Relaxed surfaces of HfTi3C4 (Cmmm)

Miller indices refer to the conventional cell with roughly a = 6.2 Å, b = 8.8 Å, c = 3.1 Å. A slab's termination, or an adsorbate's site, needn't be the most stable one. Unless it was free, the lattice is the bulk crystal's, which may come from another functional.

A (201) slab (16 C, 4 Hf and 12 Ti atoms), relaxed in RPBE:
32
Lattice="6.2896 0 0 0.01 6.2896 0 0 0 21.7556" pbc="T T F"
Hf 1.581 1.578 7.541
C 3.182 3.177 7.519
C 6.262 3.175 7.547
C 3.185 6.257 7.547
C 6.268 6.258 7.47
Ti 4.716 4.709 7.65
Ti 4.71 1.586 7.67
Ti 1.593 4.707 7.67
C 4.695 4.688 9.737
Hf 0.004 0.004 9.776
Ti 3.14 0.005 9.78
C 1.604 1.601 9.78
C 4.689 1.602 9.77
Ti 0.01 3.14 9.78
Ti 3.143 3.138 9.794
C 1.609 4.686 9.77
C 0.026 0.026 12.019
C 3.112 0.028 11.986
Ti 1.578 1.576 11.961
Ti 4.711 1.574 11.976
C 0.033 3.112 11.986
C 3.118 3.113 11.976
Ti 1.582 4.709 11.976
Hf 4.718 4.71 11.979
Ti 0.005 0.005 14.106
Ti 3.128 0.006 14.086
Ti 0.011 3.128 14.086
C 1.539 1.537 14.237
C 4.749 1.539 14.208
Hf 3.141 3.136 14.215
C 1.546 4.747 14.208
C 4.753 4.745 14.286

A (201) slab with CO added as an adsorbate (17 C, 4 Hf, 1 O and 12 Ti atoms), relaxed in RPBE with the first 16 atoms held:
34
Lattice="6.2896 0 0 0.01 6.2896 0 0 0 21.7556" pbc="T T F"
C 6.268 6.258 6.22
Hf 1.581 1.578 6.291
C 3.182 3.177 6.269
C 6.262 3.175 6.297
C 3.185 6.257 6.297
Ti 4.71 1.586 6.42
Ti 1.593 4.707 6.42
Ti 4.716 4.709 6.4
Hf 0.004 0.004 8.526
Ti 3.14 0.005 8.53
C 1.604 1.601 8.53
C 4.689 1.602 8.52
Ti 0.01 3.14 8.53
Ti 3.143 3.138 8.544
C 1.609 4.686 8.52
C 4.695 4.688 8.487
C 3.113 0.023 10.75
Ti 1.58 1.578 10.669
Ti 4.709 1.575 10.716
C 3.124 3.119 10.747
Ti 1.582 4.707 10.716
Hf 4.718 4.71 10.712
C 0.019 0.019 10.782
C 0.028 3.113 10.75
Ti 0.061 0.061 12.825
Ti 3.043 0.052 12.814
Ti 0.056 3.043 12.814
Hf 3.097 3.092 12.942
C 1.536 1.534 12.971
C 4.761 1.552 12.96
C 1.56 4.758 12.961
C 4.757 4.749 13.228
C 4.815 4.812 14.55
O 4.86 4.859 15.737
